Relaxed point defects in HfGe (Pnma)

Each is one defect in a periodic cell, named by the atoms that it adds and removes. Nearby atoms may have rearranged, and its site needn't be the most stable one. Unless it was free, the lattice is the bulk crystal's, which may come from another functional.

One Ge vacancy (Ge23Hf24), relaxed in r2SCAN:
47
Lattice="6.9618 -3.9141 -5.3295 6.9618 -3.9141 5.3295 6.9618 -15.6564 0" pbc="T T T"
Hf 8.176 -6.837 -4.62
Ge 10.121 -12.734 -4.483
Ge 13.647 -16.77 -3.371
Hf 11.726 -14.707 -3.399
Hf 11.674 -10.758 -3.395
Ge 6.673 -4.77 -3.379
Hf 4.678 -2.94 -3.434
Hf 9.196 -8.81 -1.957
Hf 16.112 -20.515 -1.936
Ge 14.256 -14.678 -1.85
Hf 9.212 -12.743 -1.939
Ge 7.281 -6.857 -1.86
Ge 7.299 -10.779 -1.833
Ge 10.765 -6.827 -0.861
Ge 3.889 -2.933 -0.891
Ge 17.702 -18.596 -0.842
Ge 10.814 -14.712 -0.838
Ge 10.777 -10.766 -0.839
Hf 12.749 -16.656 -0.711
Hf 12.685 -12.719 -0.719
Hf 5.713 -8.825 -0.718
Hf 12.681 -8.804 -0.671
Hf 5.764 -4.89 -0.715
Hf 15.148 -18.583 0.7
Hf 8.226 -14.686 0.688
Hf 15.172 -14.691 0.702
Hf 8.181 -10.784 0.717
Hf 8.189 -6.83 0.692
Ge 17.057 -20.536 0.841
Ge 10.111 -16.657 0.832
Ge 10.107 -12.707 0.849
Ge 10.077 -8.814 0.824
Ge 3.144 -4.873 0.812
Ge 13.586 -12.728 1.826
Ge 6.63 -8.8 1.83
Ge 13.587 -16.625 1.858
Hf 11.655 -14.675 1.944
Hf 11.701 -10.74 1.932
Ge 6.626 -4.887 1.854
Hf 4.728 -2.931 1.939
Hf 16.157 -20.55 3.384
Hf 9.169 -12.741 3.406
Hf 9.193 -8.796 3.38
Ge 14.243 -18.587 3.5
Ge 7.289 -6.837 3.499
Ge 10.789 -10.756 4.474
Hf 12.685 -16.618 4.668
